Relaxed point defects in YZrNi2 (P21/m)

Each is one defect in a periodic cell, named by the atoms that it adds and removes. Nearby atoms may have rearranged, and its site needn't be the most stable one. Unless it was free, the lattice is the bulk crystal's, which may come from another functional.

One interstitial He atom (HeNi16Y8Zr8), relaxed in r2SCAN with the lattice free:
33
Lattice="10.6352 -0.0002 9.9443 8.9082 -4.1637 14.9645 -17.8165 0.0006 -29.929" pbc="T T T"
Zr -12.613 -1.08 -21.357
Ni -11.115 -1.068 -19.195
Y -7.008 -1.146 -16.385
Ni -8.927 -3.155 -15.631
Ni -5.018 -1.079 -14.178
Y -6.888 -3.155 -13.624
Zr -5.199 -1.066 -11.357
Ni -3.619 -3.155 -10.81
Ni -3.607 -1.073 -9.18
Zr -2.025 -3.155 -8.64
Zr -3.704 -1.066 -6.393
Y -0.291 -1.073 -6.384
Ni -2.208 -3.155 -5.827
Ni 1.716 -1.027 -4.413
Ni -2.207 -1.078 -4.231
Y -0.257 -3.155 -3.648
He 1.752 -3.155 -2.515
Y 1.901 -1 -1.421
Ni 3.947 -3.155 -0.779
Ni -0.133 -3.155 -0.643
Ni 3.891 -1.067 0.786
Y 1.973 -3.155 1.315
Zr 5.399 -3.155 1.369
Zr 3.71 -1.08 3.607
Ni 5.303 -3.155 4.15
Ni 5.301 -1.073 5.784
Zr 6.883 -3.155 6.324
Y 8.617 -1.073 8.58
Ni 6.713 -3.155 9.149
Ni 10.624 -1.12 10.552
Y 8.7 -3.155 11.374
Ni 12.796 -3.155 14.147
Zr 14.305 -3.155 16.33
